Relaxed surfaces of Mn3Sn2S2 (R-3m)

Miller indices refer to the conventional cell with roughly a = 5.7 Å, c = 14.0 Å. A slab's termination, or an adsorbate's site, needn't be the most stable one. Unless it was free, the lattice is the bulk crystal's, which may come from another functional.

A (0001) slab (18 Mn, 12 S and 12 Sn atoms, net moment 60.3 μB), relaxed in r2SCAN:
42
Lattice="5.9181 0 0 0 10.2504 0 0 0 27.7128" pbc="T T F"
Sn 0 10.234 7.191
S 0 3.445 7.804
S 2.959 8.502 7.838
Mn 0 1.714 9.347
Mn 1.497 4.282 9.363
Mn 4.421 4.282 9.363
Mn 2.959 6.803 9.404
Mn 1.474 9.386 9.376
Mn 4.444 9.386 9.376
Sn 2.959 1.671 9.537
Sn 0 6.866 9.549
S 0 0.016 10.914
S 2.959 5.103 10.94
Sn 0 3.399 11.654
Sn 2.959 8.559 11.664
S 2.959 1.71 12.315
S 0 6.836 12.32
Sn 0 0 13.856
Mn 2.959 0 13.856
Mn 1.485 2.568 13.858
Mn 4.433 2.568 13.858
Mn 0 5.125 13.856
Sn 2.959 5.125 13.856
Mn 1.485 7.682 13.855
Mn 4.433 7.682 13.855
S 0 3.415 15.392
S 2.959 8.541 15.397
Sn 2.959 1.692 16.048
Sn 0 6.852 16.059
S 2.959 5.147 16.773
S 0 10.234 16.799
Sn 0 3.384 18.164
Sn 2.959 8.579 18.176
Mn 1.474 0.864 18.337
Mn 4.444 0.864 18.337
Mn 2.959 3.448 18.309
Mn 1.497 5.968 18.35
Mn 4.421 5.968 18.35
Mn 0 8.537 18.366
S 2.959 1.748 19.875
S 0 6.805 19.909
Sn 0 0.017 20.521

A (0001) slab (9 Mn, 6 S and 6 Sn atoms, net moment 30.1 μB), relaxed in r2SCAN with the first 7 atoms held:
21
Lattice="5.9181 0 0 -2.959 5.1252 0 0 0 27.0157" pbc="T T F"
Sn 0 3.417 11.618
S 2.959 1.708 12.315
Sn 0 0 13.856
Mn 2.959 0 13.856
Mn -1.48 2.563 13.856
Mn 1.48 2.563 13.856
S 0 3.417 15.398
Sn 0 0 7.185
S 0 3.417 7.825
Mn 0 1.702 9.366
Mn -1.485 4.274 9.366
Mn 1.485 4.274 9.366
Sn 2.959 1.708 9.515
S 0 0 10.914
Sn 2.959 1.708 16.058
S 0 0 16.792
Sn 0 3.417 18.168
Mn 1.469 0.848 18.347
Mn 4.449 0.848 18.347
Mn 2.959 3.429 18.347
S 2.959 1.708 19.905
